Relaxed surfaces of AgInZrF8 (Cc)

Miller indices refer to the conventional cell with roughly a = 7.0 Å, b = 11.1 Å, c = 8.1 Å, beta = 99.5°. A slab's termination, or an adsorbate's site, needn't be the most stable one. Unless it was free, the lattice is the bulk crystal's, which may come from another functional.

A (100) slab (8 Ag, 64 F, 8 In and 8 Zr atoms), relaxed in r2SCAN with the first 36 atoms held:
88
Lattice="8.065 0 0 0 11.0115 0 0 0 27.9654" pbc="T T F"
F 0.875 3.647 11.757
F 4.907 7.365 11.757
Ag 4.966 5.041 11.922
Ag 0.933 5.97 11.922
In 6.151 1.346 12.269
F 4.088 1.417 12.27
Zr 2.107 2.158 12.281
Zr 6.139 8.853 12.281
F 0.055 9.594 12.27
In 2.119 9.666 12.269
F 0.141 1.335 12.41
F 4.174 9.677 12.41
F 3.234 3.747 12.803
F 7.266 7.265 12.803
F 2.168 0.295 13.587
F 6.2 10.717 13.587
F 6.185 2.843 13.71
F 2.152 8.169 13.71
F 1.446 2.628 14.255
F 5.478 8.383 14.255
F 5.484 5.171 14.402
F 1.452 5.84 14.402
F 4.305 1.859 15.134
F 0.273 9.152 15.134
Ag 0.332 0.464 15.299
Ag 4.364 10.547 15.299
F 7.518 4.089 15.647
In 1.517 4.16 15.646
F 3.486 6.923 15.647
In 5.549 6.851 15.646
Zr 5.537 3.347 15.658
Zr 1.505 7.664 15.658
F 3.572 4.171 15.787
F 7.604 6.841 15.787
F 6.664 1.759 16.181
F 2.632 9.253 16.181
F 6.221 2.533 7.434
F 2.188 8.479 7.434
F 2.95 2.361 7.659
F 6.852 5.204 7.658
F 2.819 5.807 7.658
F 6.983 8.65 7.659
Ag 3.188 0.444 8.739
F 0.758 3.979 8.74
F 4.791 7.033 8.74
Ag 7.221 10.567 8.739
In 2.831 4.047 8.765
In 6.864 6.965 8.765
Zr 6.854 3.48 8.961
F 4.875 4.138 9.025
F 0.842 6.874 9.025
Zr 2.822 7.532 8.961
F 7.729 1.666 9.333
F 3.696 9.345 9.333
F 6.891 5.336 10.176
F 2.859 5.676 10.176
F 2.799 2.669 10.347
F 6.832 8.343 10.347
F 6.082 2.866 10.822
F 2.05 8.145 10.822
F 2.059 0.314 10.987
F 6.091 10.698 10.987
F 5.609 5.205 16.931
F 1.576 5.806 16.931
F 1.473 2.603 17.036
F 5.506 8.408 17.036
F 4.913 2.868 17.591
F 0.881 8.143 17.591
F 0.75 0.181 17.768
F 4.782 10.83 17.768
F 8.036 3.862 18.624
F 4.003 7.149 18.624
F 2.807 1.45 18.888
F 6.84 9.562 18.888
Zr 0.828 2.032 18.976
Zr 4.86 8.98 18.976
In 4.85 1.448 19.148
In 0.818 9.564 19.148
F 6.922 1.539 19.201
Ag 4.505 5.064 19.246
Ag 0.473 5.948 19.246
F 2.89 9.473 19.201
F 0.845 0.303 20.269
F 4.741 3.128 20.27
F 0.708 7.884 20.27
F 4.878 10.708 20.269
F 1.431 2.965 20.526
F 5.464 8.046 20.526

A (010) slab (4 Ag, 32 F, 4 In and 4 Zr atoms), relaxed in r2SCAN with the first 18 atoms held:
44
Lattice="6.8613 0 0 -1.4147 7.94 0 0 0 26.9403" pbc="T T F"
Zr -0.83 6.699 11.312
F 3.008 1.424 11.611
F 3.624 3.93 11.711
F 0.226 0.708 12.053
In -0.137 2.739 12.125
F -0.359 4.787 12.135
Ag 2.453 5.481 13.006
F 4.803 6.427 13.136
F 0.445 6.988 13.175
F 5.51 2.457 13.805
F 1.152 3.018 13.765
Ag 3.16 1.511 13.935
F 0.349 0.817 14.805
In -0.845 6.709 14.816
F -0.482 4.678 14.887
F 2.917 7.9 15.229
F 2.3 5.394 15.329
Zr -0.123 2.729 15.629
Ag -0.851 6.643 7.654
F 1.254 6.249 7.793
F 3.922 7.12 7.771
F 3.571 1.037 9.066
F 3.071 4.459 9.13
In 2.585 6.727 9.216
F -0.382 7.904 9.815
F 5.669 5.407 9.871
Zr 3.314 2.73 10.189
F 5.349 2.488 10.537
F 1.29 3.003 10.567
F 1.305 6.311 10.826
F 3.958 7.035 10.77
F 2.012 2.341 16.114
F 4.666 3.065 16.171
F 4.642 6.458 16.403
F 0.582 6.973 16.373
Zr 2.607 6.7 16.752
F 6.376 1.437 17.07
F 0.325 3.934 17.125
In 3.292 2.757 17.724
F 3.779 0.489 17.81
F 2.864 5.007 17.875
F 1.962 2.279 19.147
F 4.63 3.15 19.169
Ag -0.143 2.673 19.286

A (110) slab (4 Ag, 32 F, 4 In and 4 Zr atoms), relaxed in r2SCAN with the first 17 atoms held:
44
Lattice="6.4871 0 0 -0.7482 8.0302 0 0 0 26.4048" pbc="T T F"
In 3.084 7.07 11.135
F 3.724 1.093 11.25
F 3.215 5.009 11.173
F 5.158 7.312 11.401
Zr 2.776 2.979 11.571
F 5.032 3.25 11.71
F 1.354 1.609 11.902
F 1.595 4.001 12.847
Ag -0.123 5.58 12.772
F 2.561 7.054 13.147
Ag 5.95 1.492 13.258
F 3.466 2.38 13.499
F 4.311 5.33 13.846
F 4.723 7.738 14.686
F 1.01 6.207 14.954
Zr 3.207 6.464 15.071
F 0.816 2.139 15.304
F -0.517 6.94 7.529
Ag 1.944 2.542 7.836
F -0.202 3.274 7.761
F 1.875 0.483 8.887
F 3.879 7.158 9.22
Zr -0.465 7.388 9.374
F 3.639 3.016 9.509
F 6.003 1.242 9.614
In 5.71 3.296 9.698
F 5.688 5.349 9.703
F 1.254 3.498 10.188
F 1.09 6.72 10.651
F 3.136 0.351 15.422
In 2.892 2.399 15.546
F 2.712 4.448 15.56
F 4.89 2.658 15.999
F 4.717 5.972 16.46
F 0.73 0.186 17.034
F 0.24 4.112 17.021
In 0.268 6.161 16.953
F 2.339 6.46 17.14
Zr -0.039 2.072 17.324
F 2.107 2.302 17.462
F 4.874 0.939 17.838
Ag 4.019 6.887 18.835
F -0.306 6.202 18.891
F 0.047 2.498 19.173

A (130) slab (8 Ag, 64 F, 8 In and 8 Zr atoms), relaxed in r2SCAN with the first 36 atoms held:
88
Lattice="8.065 0 0 1.8054 11.5316 0 0 0 28.4463" pbc="T T F"
F 4.575 7.582 11.837
Ag 6.771 5.715 11.988
In 8.558 9.242 12.131
F 2.548 9.113 12.189
F 6.495 9.275 12.194
Zr 7.343 1.623 12.283
F 3.356 0.04 12.364
Ag 2.739 6.158 12.804
F 8.487 11.196 12.813
F 1.259 1.987 12.929
Zr 4.514 9.619 12.851
In 3.322 2.022 12.991
F 5.377 1.903 13.068
F 7.29 3.598 13.286
F 3.257 3.917 13.874
F 3.282 10.79 13.908
F 6.713 6.969 13.95
F 8.592 8.69 14.135
F 3.853 8.109 14.206
F 1.006 6.002 14.362
F 7.404 1.365 14.544
F 5.641 9.919 14.496
F 3.371 1.646 15.062
Ag 7.373 11.311 15.213
F 1.345 3.177 15.414
F 5.291 3.34 15.419
In 7.355 3.307 15.356
Zr 7.944 7.219 15.508
F 3.957 5.636 15.59
Ag 1.535 0.223 16.029
F 7.284 5.26 16.038
Zr 3.31 3.684 16.076
F 1.861 7.583 16.154
In 3.924 7.618 16.217
F 5.979 7.499 16.293
F 7.892 9.194 16.511
F 8.338 8.345 7.645
F 8.441 5.714 7.842
F 8.191 1.969 7.993
F 4.766 8.975 8.127
F 4.313 2.15 8.675
F 2.3 3.874 8.691
F 6.169 3.986 8.697
In 8.258 3.764 8.856
Ag 7.426 0.071 9.033
F 4.503 5.893 8.975
Zr 8.524 7.284 9.204
F 2.439 7.568 9.433
Zr 4.222 3.907 9.632
In 4.51 7.884 9.725
Ag 3.91 0.171 9.818
F 6.587 7.431 9.791
F 8.519 9.402 10.017
F 8.314 5.378 10.171
F 6.057 1.165 10.732
F 4.506 9.833 10.676
F 8.015 2.89 10.774
F 3.078 5.04 10.863
F 3.314 2.468 10.964
F 0.386 0.325 11.191
F 5.444 3.989 11.191
F 8.694 7.322 11.41
F 4.07 9.524 16.92
F 2.009 4.897 17.128
F 7.507 0.109 17.173
F 5.271 1.272 17.165
F 7.511 2.702 17.312
F 2.523 2.236 17.421
F 4.358 4.018 17.706
F 8.034 6.958 17.667
F 4.866 11.337 18.173
F 3.88 7.487 18.336
Zr 6.604 1.266 18.621
Ag 7.946 4.757 18.643
In 8.344 8.881 18.579
F 2.272 9.63 18.766
F 6.238 8.962 18.922
Zr 4.273 9.534 19.118
F 0.559 1.115 19.303
F 8.089 10.843 19.335
In 2.669 1.504 19.379
Ag 2.46 5.667 19.383
F 6.819 2.982 19.642
F 4.745 1.419 19.705
F 9.065 7.564 19.927
F 2.337 3.364 20.063
F 4.27 11.154 20.458
F 4.15 8.536 20.732
